Relaxed surfaces of InGeAsO6 (P321)

Miller indices refer to the conventional cell with roughly a = 8.3 Å, c = 4.7 Å. A slab's termination, or an adsorbate's site, needn't be the most stable one. Unless it was free, the lattice is the bulk crystal's, which may come from another functional.

A (11-21) slab (12 As, 12 Ge, 12 In and 72 O atoms), relaxed in r2SCAN+rVV10 with the first 44 atoms held:
108
Lattice="9.5118 0 0 -1.4199 9.4052 0 0 0 26.473" pbc="T T F"
O 2.74 2.038 11.003
O -0.563 5.205 11.043
O 5.133 8.409 11.196
In 7.125 4.221 11.281
In 3.11 7.675 11.281
In 0.886 1.029 11.595
O 1.308 6.526 11.552
O 5.065 3.596 11.699
O 8.489 0.202 11.761
Ge 4.436 1.819 11.803
Ge 1.136 4.658 11.803
Ge 6.66 7.741 12.094
O 3.855 0.013 12.208
O 6.096 5.941 12.169
O 0.375 2.998 12.302
O 6.221 1.371 12.416
As 4.448 5.17 12.414
O -1.03 7.416 12.492
O 2.799 4.4 12.658
O 3.83 6.743 13.13
O 7.548 3.767 13.343
O 1.587 0.453 13.474
O 3.842 1.903 13.598
O 0.427 4.964 13.582
O 6.157 8.301 13.825
As 3.317 0.17 13.931
As -0.289 3.349 13.984
O 4.964 4.623 14.089
O 1.661 7.79 14.129
O 8.776 1.588 14.283
In 6.754 0.855 14.367
In -0.163 6.805 14.367
O 3.532 9.111 14.639
In 3.11 3.614 14.681
O 1.201 2.787 14.848
O 7.289 6.18 14.786
Ge 6.66 4.404 14.889
Ge 3.36 7.243 14.889
Ge 0.792 0.92 15.181
O 6.079 2.598 15.295
O -1.192 8.526 15.256
O 2.599 5.583 15.389
O 8.445 3.956 15.503
As 6.672 7.755 15.501
O 5.276 4.583 7.244
O 1.669 7.958 7.203
O 4.052 9.122 7.244
O 7.626 5.877 7.303
O 1.689 3.294 7.728
O 6.825 2.536 7.784
As 6.905 4.426 7.849
O -0.942 8.925 7.8
As 3.291 7.731 7.941
O 2.941 5.909 8.042
In 4.945 1.511 8.198
In 0.903 5.1 8.285
O 8.602 3.87 8.433
In 6.996 7.736 8.351
O 2.833 1.06 8.5
O 4.951 7.048 8.468
Ge 0.633 8.69 8.558
Ge 8.406 2.108 8.908
Ge 4.446 5.156 8.879
O 3.941 3.323 9.048
O 0.172 6.816 9.097
O 7.678 0.413 9.185
As 2.243 2.643 9.253
O 6.254 4.792 9.446
O 2.609 8.301 9.413
O 0.568 1.806 9.566
O 1.651 4.189 10.11
O 5.35 1.19 10.252
O 7.45 7.271 10.371
O 7.687 2.375 10.549
O 0.192 8.723 10.472
O 3.972 5.74 10.682
As -0.323 7.007 10.838
As 6.987 0.721 10.911
O 2.587 0.553 15.612
O 5.021 6.981 15.74
O 6.038 9.324 16.161
O 0.277 6.318 16.387
O 3.834 2.923 16.462
O 6.056 4.516 16.723
O 2.652 7.579 16.684
O 0.208 1.473 16.808
As 5.586 2.761 17.098
As 1.957 5.962 17.149
O 7.197 7.235 17.173
O 5.27 0.933 17.352
O 1.484 4.155 17.42
In 1.974 9.38 17.514
In 8.838 3.65 17.664
O 7.156 2.263 17.781
In 5.3 6.308 17.791
Ge 6.938 0.224 17.886
Ge -0.585 6.847 17.922
Ge 3.048 3.354 18.028
O 3.434 5.331 18.013
O -0.085 8.791 18.273
As 0.439 0.949 18.434
O 2.446 1.656 18.437
O 4.777 8.175 18.544
O 8.218 5.404 18.622
O 1.166 6.64 18.583
O 4.766 3.207 18.66
O 8.471 0.101 18.822
O 0.132 2.397 19.25

A (30-32) slab (21 As, 21 Ge, 21 In and 126 O atoms), relaxed in r2SCAN+rVV10:
189
Lattice="8.3259 0 0 0 19.9587 0 0 0 26.7172" pbc="T T F"
O 2.846 19.348 7.203
O 2.427 6.275 7.458
O 1.429 14.648 7.714
O 1.319 1.541 7.815
O 4.414 8.023 7.833
O 4.45 1.379 7.931
O 1.227 4.072 7.941
O 7.113 2.094 8.079
O 1.313 8.737 8.056
In 2.973 2.85 8.244
In 2.517 16.435 8.303
Ge 1.41 19.832 8.305
O 4.337 4.737 8.448
As 3.968 6.478 8.408
O 4.103 15.147 8.395
As 4.057 19.736 8.447
As 8.165 3.322 8.506
In 3.035 9.789 8.455
O 4.223 11.404 8.452
O 1.091 17.95 8.466
O 7.101 4.668 8.676
Ge 1.408 7.136 8.663
O 1.348 11.499 8.655
Ge 1.63 13.289 8.721
O 4.191 17.936 8.745
O 6.96 11.22 8.764
O 6.868 17.567 8.911
O 2.735 0.106 9.58
O 5.469 6.546 9.553
O 0.038 19.748 9.571
O 5.395 19.724 9.649
O 8.321 6.858 9.719
Ge 5.417 11.61 9.746
O 2.854 6.826 9.76
O 0.148 13.243 9.763
O 5.478 13.51 9.783
Ge 5.829 4.792 9.948
In 6.698 8.252 9.87
As 8.246 11.402 9.95
As 8.239 17.935 9.924
In 6.815 1.234 10.019
O 2.884 13.449 9.974
As 4.167 14.776 10.086
Ge 5.464 17.841 10.126
O 0.08 2.866 10.194
O 5.257 9.643 10.199
In 7.141 14.742 10.203
O 5.483 2.958 10.301
O 0.291 16.171 10.285
O 2.803 2.937 10.386
O 8.322 9.607 10.356
O 2.841 16.016 10.419
O 5.463 16.006 10.449
O 2.73 9.398 10.557
O 6.866 11.722 11.098
O 1.268 18.088 11.219
O 6.977 18.169 11.237
O 4.442 4.827 11.278
O 1.284 5.141 11.351
O 7.038 5.146 11.428
O 1.132 11.416 11.362
O 4.253 11.454 11.358
Ge 1.295 3.236 11.514
As 4.194 3.058 11.594
As 4.151 9.677 11.635
O 4.201 18.269 11.553
In 2.586 19.751 11.61
As 8.319 6.381 11.747
Ge 1.619 16.303 11.734
In 3.072 6.32 11.804
Ge 1.242 9.554 11.762
O 1.195 1.324 11.886
O 1.278 7.651 11.915
O 7.026 7.659 11.948
O 4.197 14.361 11.926
O 4.197 1.259 11.961
O 4.422 7.901 11.993
In 2.662 12.774 11.978
O 6.914 0.996 12.136
O 1.303 14.474 12.178
O 6.963 14.405 12.283
O 2.766 3.44 12.685
O 0.078 3.124 12.944
O 2.77 9.844 12.858
O 5.337 3.05 12.989
O 5.462 9.764 12.955
O 0.273 16.365 13.108
O 2.876 16.669 13.101
As 0.004 1.305 13.236
O 0.019 9.894 13.202
In 6.794 11.461 13.156
O 5.483 16.625 13.156
Ge 5.412 14.75 13.307
Ge 5.412 1.149 13.41
Ge 5.776 7.949 13.359
As 4.211 17.929 13.359
In 7.231 17.929 13.359
O 0.019 6.005 13.515
As 0.004 14.594 13.482
In 6.794 4.437 13.561
O 2.876 19.188 13.616
O 5.483 19.232 13.561
O 0.273 19.493 13.609
O 5.337 12.849 13.728
O 5.462 6.134 13.763
O 0.078 12.775 13.773
O 2.77 6.055 13.86
O 2.766 12.459 14.032
O 6.963 1.493 14.434
O 1.303 1.425 14.54
O 6.914 14.902 14.581
In 2.662 3.124 14.739
O 4.422 7.997 14.724
O 4.197 1.538 14.791
O 1.278 8.247 14.802
O 7.026 8.239 14.769
O 1.195 14.574 14.831
O 4.197 14.64 14.757
In 3.072 9.579 14.913
Ge 1.242 6.345 14.955
As 8.319 9.518 14.97
Ge 1.619 19.554 14.983
As 4.151 6.222 15.082
As 4.194 12.841 15.123
In 2.586 16.107 15.107
Ge 1.295 12.662 15.203
O 4.201 17.588 15.164
O 7.038 10.753 15.289
O 4.253 4.445 15.36
O 1.132 4.483 15.355
O 1.284 10.757 15.366
O 4.442 11.071 15.44
O 6.977 17.688 15.48
O 1.268 17.77 15.498
O 6.866 4.177 15.62
O 2.73 6.5 16.16
O 2.803 12.962 16.331
O 2.841 19.841 16.298
O 5.463 19.852 16.268
O 8.322 6.292 16.361
O 5.483 12.94 16.417
O 0.291 19.686 16.432
In 7.141 1.157 16.515
O 5.257 6.256 16.518
O 0.08 13.032 16.524
As 4.167 1.122 16.631
Ge 5.464 18.017 16.591
O 2.884 2.45 16.744
In 6.815 14.665 16.698
As 8.246 4.497 16.768
In 6.698 7.647 16.847
Ge 5.829 11.107 16.769
As 8.239 17.922 16.793
O 5.478 2.389 16.934
O 0.148 2.655 16.955
Ge 5.417 4.289 16.971
O 8.321 9.041 16.999
O 2.854 9.073 16.957
O 2.735 15.793 17.137
O 0.038 16.11 17.146
O 5.395 16.133 17.068
O 5.469 9.353 17.165
O 6.868 18.29 17.806
Ge 1.63 2.609 17.996
O 6.96 4.679 17.954
O 7.101 11.231 18.041
O 4.191 17.921 17.973
O 1.348 4.399 18.062
Ge 1.408 8.763 18.055
As 8.165 12.576 18.211
O 4.103 0.751 18.322
O 4.223 4.495 18.265
In 3.035 6.11 18.263
As 3.968 9.42 18.309
O 4.337 11.162 18.269
As 4.057 16.122 18.27
O 1.091 17.908 18.251
Ge 1.41 16.025 18.412
In 2.517 19.422 18.414
In 2.973 13.049 18.474
O 7.113 13.804 18.638
O 1.313 7.161 18.661
O 1.227 11.827 18.776
O 4.45 14.519 18.786
O 4.414 7.876 18.884
O 1.319 14.358 18.902
O 1.429 1.25 19.003
O 2.427 9.624 19.259
O 2.846 16.509 19.514

A (03-32) slab (21 As, 21 Ge, 21 In and 126 O atoms), relaxed in r2SCAN+rVV10:
189
Lattice="8.3259 0 0 0 19.9587 0 0 0 26.8843" pbc="T T F"
O 7.057 3.091 7.377
O 5.382 18.166 7.599
O 5.487 11.961 7.93
O 5.563 5.879 7.974
O 5.966 0.505 8.109
O 8.173 5.499 8.077
O 2.954 5.462 8.209
O 3.614 0.978 8.323
O 3.106 8.083 8.26
O 0.389 1.131 8.351
O 8.179 8.101 8.368
O 7.579 14.66 8.365
In 5.943 16.348 8.447
O 8.159 18.187 8.386
O 2.872 18.359 8.377
As 4.306 19.31 8.376
As 8.041 3.887 8.498
O 8.095 11.983 8.472
Ge 7.555 19.841 8.492
In 5.362 2.449 8.621
As 4.148 6.766 8.555
Ge 7.022 6.858 8.676
In 5.645 10.104 8.689
Ge 6.599 13.148 8.655
O 5.555 8.063 8.779
O 5.171 14.459 8.841
O 2.632 14.486 9.031
O 1.276 3.532 9.216
In 1.5 8.338 9.618
O 1.515 10.478 9.723
O 3.911 3.432 9.753
O 6.953 3.562 9.802
In 1.746 1.24 9.857
Ge 2.56 4.912 9.885
In 0.794 14.696 9.89
O 4.138 16.509 9.87
O 1.342 16.771 10.022
O 7.167 10.089 10.106
O 4.066 10.272 10.121
As 8.313 11.474 10.131
O 7.026 16.756 10.14
O 4.375 19.115 10.13
O 3.973 6.257 10.236
As 3.905 14.735 10.161
Ge 2.897 17.813 10.208
As 0.067 17.988 10.24
O 7.303 19.47 10.262
O 1.306 6.259 10.373
Ge 2.803 11.65 10.402
O 6.965 12.733 10.439
O 6.995 6.325 10.456
O 4.096 12.897 10.5
O 1.501 19.114 10.46
O 1.289 12.677 10.58
O 5.576 1.919 11.059
O 2.996 1.592 11.444
O 5.426 14.919 11.449
O -0.001 1.818 11.521
As 4.121 2.989 11.531
O 0.056 8.261 11.464
Ge 7.093 3.224 11.605
O 2.828 8.5 11.63
O 5.547 8.512 11.624
O 2.818 14.934 11.58
In 5.719 19.803 11.597
O 2.802 4.27 11.652
As 0.032 6.483 11.696
In 5.317 6.347 11.82
O 8.092 14.942 11.776
O 5.477 4.183 11.883
O 8.314 4.627 11.892
As 4.18 9.68 11.878
O 8.319 10.963 11.948
Ge 6.66 16.24 11.887
Ge 7.102 9.557 11.967
O 8.083 17.674 11.97
O 3.012 11.113 12.108
In 5.623 12.881 12.081
O 2.907 17.704 12.149
O 5.492 17.679 12.199
O 5.591 10.773 12.266
O 1.316 6.58 12.982
O 7.08 6.59 13.033
O 1.374 0.107 13.115
O 4.168 19.748 13.077
O 7.033 0.096 13.204
As 0.057 1.339 13.339
O 4.122 2.526 13.303
O 3.892 6.621 13.276
O 1.471 13.493 13.26
O 7.166 2.729 13.394
In 1.471 4.462 13.42
Ge 2.508 7.949 13.442
Ge 2.906 14.792 13.38
In 1.181 17.929 13.442
As 4.179 17.929 13.442
Ge 2.906 1.106 13.505
In 1.471 11.436 13.464
O 7.166 13.169 13.49
As 0.057 14.559 13.545
O 1.471 2.406 13.624
O 3.892 9.278 13.609
O 4.122 13.372 13.581
O 7.033 15.802 13.68
O 1.374 15.792 13.77
O 4.168 16.109 13.808
O 1.316 9.318 13.903
O 7.08 9.309 13.851
O 5.591 5.126 14.618
O 2.907 18.153 14.736
O 5.492 18.178 14.686
In 5.623 3.017 14.803
O 3.012 4.786 14.776
O 8.319 4.936 14.936
Ge 7.102 6.342 14.917
O 8.083 18.184 14.914
As 4.18 6.219 15.006
O 8.314 11.271 14.992
O 5.477 11.716 15.001
Ge 6.66 19.617 14.998
O 8.092 0.956 15.108
In 5.317 9.552 15.064
As 0.032 9.415 15.188
O 2.802 11.628 15.233
O 2.818 0.964 15.304
O 2.828 7.399 15.254
O 5.547 7.386 15.26
Ge 7.093 12.675 15.279
In 5.719 16.054 15.287
O 5.426 0.979 15.436
O 0.056 7.638 15.42
As 4.121 12.909 15.354
O -0.001 14.081 15.363
O 2.996 14.307 15.44
O 5.576 13.98 15.825
O 1.289 3.222 16.304
O 4.096 3.002 16.384
O 6.965 3.165 16.445
O 6.995 9.573 16.428
O 1.501 16.743 16.425
Ge 2.803 4.249 16.482
O 1.306 9.639 16.511
O 3.973 9.641 16.648
O 7.303 16.387 16.622
As 0.067 17.87 16.645
As 3.905 1.163 16.723
Ge 2.897 18.045 16.677
O 7.026 19.101 16.745
As 8.313 4.424 16.754
O 4.066 5.626 16.763
O 7.167 5.81 16.778
O 4.375 16.743 16.754
O 1.342 19.087 16.862
In 0.794 1.203 16.994
Ge 2.56 10.987 16.999
In 1.746 14.659 17.027
O 4.138 19.348 17.014
O 6.953 12.337 17.083
O 3.911 12.466 17.131
O 1.515 5.421 17.161
In 1.5 7.56 17.267
O 1.276 12.367 17.668
O 2.632 1.412 17.853
O 5.171 1.439 18.044
O 5.555 7.836 18.105
Ge 6.599 2.75 18.229
In 5.645 5.795 18.196
Ge 7.022 9.04 18.209
As 4.148 9.132 18.33
In 5.362 13.449 18.263
O 8.095 3.915 18.412
As 8.041 12.011 18.386
Ge 7.555 16.017 18.393
In 5.943 19.51 18.437
O 7.579 1.239 18.52
O 8.179 7.798 18.517
O 0.389 14.767 18.533
As 4.306 16.548 18.508
O 2.872 17.498 18.507
O 8.159 17.671 18.499
O 3.106 7.815 18.624
O 3.614 14.92 18.562
O 2.954 10.436 18.675
O 8.173 10.4 18.807
O 5.966 15.393 18.775
O 5.563 10.02 18.91
O 5.487 3.938 18.955
O 5.382 17.691 19.285
O 7.057 12.807 19.508

A (10-10) slab (6 As, 6 Ge, 6 In and 36 O atoms), relaxed in r2SCAN+rVV10 with the first 20 atoms held:
54
Lattice="4.5994 0 0 0 8.3259 0 0 0 28.1738" pbc="T T F"
O 3.533 4.162 11.391
O 1.276 8.051 11.978
O 1.066 2.869 12.138
O 1.066 5.458 12.139
In 0 1.105 12.886
As 0 4.163 12.886
Ge 2.3 6.676 12.886
O 3.533 2.869 13.634
O 3.533 5.458 13.632
O 3.323 8.051 13.793
O 1.066 4.162 14.38
O 1.334 7.013 14.479
O 1.334 1.358 14.557
Ge 2.3 2.906 15.062
As 2.339 0 15.289
In 0 5.692 15.534
O 3.323 1.433 15.799
O 3.265 4.118 16.15
O 3.323 7.168 16.275
O 1.276 3.005 16.707
O 1.137 8.28 7.088
O 1.342 2.947 7.219
O 1.24 5.508 7.31
Ge 1.988 7.04 7.963
As 2.102 4.173 8.117
In 0.144 1.447 8.176
O 3.283 5.596 8.441
O 3.326 3.008 8.939
O 3.239 8.251 8.917
O 1.213 7.142 9.609
O 1.338 4.163 9.719
O 1.27 1.439 9.967
In 4.47 5.667 10.206
As 2.273 0.021 10.491
Ge 2.314 2.893 10.701
O 3.277 1.371 11.209
O 3.269 7.029 11.298
O 1.297 8.25 16.8
O 1.256 5.551 17.181
In 0.049 1.478 17.475
As 2.291 4.183 17.665
Ge 2.244 7.031 17.91
O 3.334 5.541 18.34
O 3.374 2.94 18.435
O 3.366 0.044 18.565
O 1.426 3.966 19.338
O 1.282 7.075 19.378
O 0.583 1.412 19.62
In 0.064 5.624 20.048
As 3.98 0.372 20.173
Ge 2.814 3.08 20.161
O 2.872 1.496 20.934
O 3.65 4.218 21.122
O 3.942 7.369 21.155

A (10-11) slab (9 As, 9 Ge, 9 In and 54 O atoms), relaxed in r2SCAN+rVV10 with the first 33 atoms held:
81
Lattice="8.3259 0 0 4.1629 8.5524 0 0 0 25.9309" pbc="T T F"
O 2.805 5.639 10.878
O 5.476 5.573 10.92
O 2.805 1.782 11.048
O 5.476 1.848 11.006
Ge 5.813 3.71 10.963
O 8.327 5.634 11.199
In 6.797 7.18 11.478
Ge 1.257 1.875 12.133
O 5.321 8.491 12.155
As 4.163 1.705 12.288
O 4.437 3.495 12.314
O 8.371 8.417 12.271
O 7.031 3.744 12.405
O 9.62 3.743 12.405
O 11.056 8.09 12.411
In 3.058 4.947 12.902
As 8.326 4.947 12.902
O 2.73 1.804 13.393
O 7.031 6.15 13.399
O 9.62 6.151 13.398
O 8.371 1.477 13.533
O 4.437 6.399 13.489
As 4.163 8.189 13.515
O 5.321 1.403 13.648
Ge 9.582 8.019 13.67
In 6.797 2.714 14.326
O 8.327 4.26 14.604
Ge 5.813 6.184 14.841
O 5.476 8.046 14.798
O 11.131 8.112 14.756
O 2.805 4.255 14.925
O 5.476 4.321 14.883
O 8.327 8.107 15.077
O 6.915 7.786 7.207
O 8.032 3.283 7.321
In 6.829 4.806 7.802
O 5.268 6.056 8.137
O 4.439 0.981 8.227
O 1.333 1.308 8.304
O 8.433 6.072 8.297
Ge 5.537 8.02 8.399
O 11.062 5.655 8.489
As 8.253 7.887 8.48
O 7.11 1.243 8.626
As 8.235 2.49 8.921
In 3.067 2.384 9.049
O 9.641 3.67 9.367
O 4.46 3.897 9.496
O 7.044 3.754 9.632
As 4.104 5.696 9.573
O 4.27 7.558 9.631
O 6.903 7.976 9.617
Ge 9.646 5.557 9.712
O 9.511 7.548 9.708
In 6.86 0.302 10.446
O 8.437 1.808 10.711
In 2.635 1.122 15.328
Ge 9.612 4.306 16.113
O 7.013 2.025 16.238
O 4.249 2.325 16.182
O 1.2 2.392 16.187
As 4.114 4.194 16.232
O 7.002 6.218 16.215
O 9.608 6.202 16.238
O 4.478 5.982 16.266
In 11.301 7.335 16.706
As 8.308 7.372 16.793
O 2.892 0.13 17.218
O 5.464 0.055 17.328
O 0.133 0.232 17.277
Ge 5.622 1.928 17.343
O 2.741 4.332 17.315
O 8.354 3.946 17.55
As 8.346 2.131 17.578
O 5.315 3.847 17.628
In 6.67 5.35 18.16
O 8.234 6.688 18.382
Ge 5.692 8.499 18.368
O 6.894 1.983 18.65
O 1.248 1.665 18.845
O 5.498 6.945 19.045

A (10-10) slab (6 As, 6 Ge, 6 In and 36 O atoms), relaxed in r2SCAN+rVV10:
54
Lattice="4.5994 0 0 0 8.3259 0 0 0 28.3286" pbc="T T F"
O 1.34 7.276 7.098
O 1.623 4.168 7.3
O 1.363 1.475 7.486
In 0.312 5.665 7.927
As 2.081 0.05 8.198
Ge 2.161 2.911 8.379
O 3.281 1.367 8.818
O 3.266 7.025 8.876
O 3.656 4.146 8.982
O 1.256 8.068 9.716
O 1.088 2.827 9.873
O 1.138 5.447 9.868
As 0.002 4.153 10.545
Ge 2.362 6.673 10.546
In 4.53 1.122 10.565
O 3.5 2.88 11.288
O 3.563 5.454 11.286
O 3.334 8.031 11.469
O 1.044 4.134 12.064
O 1.321 1.333 12.23
O 1.358 6.985 12.155
Ge 2.28 2.887 12.733
As 2.324 8.305 12.966
In 0.014 5.676 13.21
O 3.321 1.416 13.456
O 3.258 4.104 13.812
O 3.329 7.151 13.944
O 1.271 2.988 14.385
O 1.341 8.267 14.517
O 1.278 5.579 14.873
In 4.585 1.513 15.119
As 2.275 4.142 15.363
Ge 2.32 7.05 15.595
O 3.278 5.496 16.099
O 3.241 2.822 16.173
O 3.555 8.297 16.265
O 1.266 3.868 16.859
O 1.036 1.291 17.043
O 1.099 7.043 17.041
Ge 2.237 2.51 17.782
In 0.069 5.285 17.764
As 4.597 8.315 17.784
O 3.461 1.284 18.461
O 3.512 6.99 18.455
O 3.344 3.905 18.612
O 0.943 8.309 19.347
O 1.333 2.862 19.453
O 1.319 5.53 19.511
Ge 2.439 7.074 19.95
As 2.519 4.213 20.131
In 4.287 1.502 20.401
O 3.237 5.638 20.843
O 2.976 0.005 21.028
O 3.259 3.113 21.23

A (11-21) slab (18 As, 18 Ge, 18 In and 108 O atoms), relaxed in r2SCAN+rVV10 with the first 54 atoms held:
162
Lattice="9.5118 0 0 -1.4199 9.4052 0 0 0 32.6458" pbc="T T F"
O 7.548 3.767 13.343
O 1.587 0.453 13.474
O 3.842 1.903 13.598
O 0.427 4.964 13.582
O 6.157 8.301 13.825
As 3.317 0.17 13.931
As -0.289 3.349 13.984
O 4.964 4.623 14.089
O 1.661 7.79 14.129
O 8.776 1.588 14.283
In 6.754 0.855 14.367
In -0.163 6.805 14.367
O 3.532 9.111 14.639
In 3.11 3.614 14.681
O 1.201 2.787 14.848
O 7.289 6.18 14.786
Ge 6.66 4.404 14.889
Ge 3.36 7.243 14.889
Ge 0.792 0.92 15.181
O 6.079 2.598 15.295
O -1.192 8.526 15.256
O 2.599 5.583 15.389
O 8.445 3.956 15.503
As 6.672 7.755 15.501
O 2.614 0.595 15.579
O 5.023 6.985 15.745
O 6.054 9.328 16.217
O 0.26 6.352 16.429
O 3.811 3.038 16.561
O 6.066 4.488 16.685
O 2.651 7.549 16.669
O 0.289 1.481 16.912
As 5.541 2.755 17.018
As 1.935 5.934 17.07
O 5.305 0.97 17.216
O 7.188 7.208 17.175
O 1.489 4.173 17.369
In 8.978 3.44 17.453
In 2.061 9.39 17.453
O 7.176 2.291 17.725
In 5.334 6.199 17.768
O 3.425 5.372 17.934
O 0.002 8.765 17.872
Ge 7.004 0.422 17.975
Ge -0.628 6.989 17.975
O 2.452 1.705 18.342
Ge 3.016 3.505 18.267
O 8.303 5.183 18.381
O 4.823 8.168 18.475
As 0.804 0.935 18.587
O 1.157 6.541 18.589
O 4.838 3.18 18.665
O 8.667 0.165 18.831
O 0.186 2.508 19.303
O 5.296 4.598 7.244
O 1.684 7.96 7.218
O 7.635 5.89 7.318
O 4.064 9.118 7.265
O 1.683 3.311 7.7
O 6.831 2.546 7.795
O -0.943 8.927 7.786
As 6.919 4.438 7.866
As 3.3 7.734 7.972
O 2.949 5.912 8.051
In 4.956 1.512 8.202
In 0.906 5.111 8.282
In 6.992 7.752 8.344
O 8.607 3.883 8.443
O 2.829 1.064 8.458
O 4.961 7.045 8.481
Ge 0.63 8.699 8.543
Ge 8.392 2.129 8.935
Ge 4.459 5.155 8.868
O 3.939 3.329 9.02
O 0.174 6.821 9.089
O 7.677 0.426 9.195
As 2.24 2.651 9.213
O 2.624 8.292 9.447
O 6.254 4.785 9.465
O 0.568 1.815 9.551
O 1.654 4.191 10.107
O 5.348 1.191 10.254
O 7.448 7.265 10.36
O 0.191 8.721 10.453
O 7.668 2.398 10.571
O 3.974 5.733 10.687
As -0.327 7.006 10.822
As 6.985 0.72 10.92
O 2.76 2.017 10.919
O -0.562 5.204 11.027
O 5.134 8.391 11.198
In 7.122 4.269 11.341
In 3.097 7.651 11.332
In 0.937 1.02 11.567
O 1.291 6.534 11.553
O 5.067 3.588 11.705
O 8.5 0.207 11.752
Ge 4.415 1.822 11.788
Ge 1.136 4.658 11.809
Ge 6.67 7.741 12.083
O 3.837 0.017 12.207
O 6.095 5.953 12.191
O 0.379 2.989 12.305
O 6.201 1.342 12.42
As 4.442 5.164 12.389
O -1.03 7.418 12.479
O 2.804 4.408 12.659
O 3.832 6.737 13.134
O 6.055 5.599 19.625
O 2.484 8.94 19.562
O 6.309 0.723 19.774
O 8.298 7.069 19.78
O 2.507 4.063 19.973
As 7.786 5.334 20.112
As 4.155 8.523 20.193
O 1.329 0.369 20.269
O 7.545 3.544 20.309
O 3.713 6.753 20.389
In 5.711 2.563 20.526
In 1.68 6.07 20.531
O -0.104 4.884 20.821
In 7.542 8.821 20.82
O 3.643 1.923 20.951
O 5.665 7.94 20.99
Ge 3.02 0.148 21.136
Ge -0.288 3.004 21.081
Ge 5.23 6.071 21.267
O 4.677 4.272 21.403
As 3.022 3.501 21.623
O 1.039 7.769 21.581
O 8.512 1.359 21.664
O 7.031 5.718 21.759
O 3.384 9.096 21.763
O 1.376 2.736 21.896
O 2.379 5.087 22.299
O 6.154 2.109 22.564
O 8.268 8.132 22.634
O 8.528 3.365 22.885
O 4.649 6.625 22.916
O 2.402 0.292 22.957
O 3.544 3.003 23.308
As 0.494 7.932 23.334
As 7.823 1.752 23.371
O 0.193 6.111 23.529
O 5.908 9.349 23.618
In 7.83 5.161 23.671
In 3.742 8.85 23.911
In 1.647 2.099 23.968
Ge 1.882 5.403 24.037
O 2.064 7.439 24.029
Ge 5.268 2.647 24.082
O 9.292 1.113 24.239
Ge 7.461 8.54 24.194
O 5.782 4.556 24.408
As 4.892 6.128 24.542
O 6.858 6.826 24.575
O 1.141 3.96 24.718
O 4.552 1.222 24.816
O 7.012 2.42 24.782
O -0.354 8.357 24.871
O 3.425 5.268 24.95
O 4.575 7.559 25.394
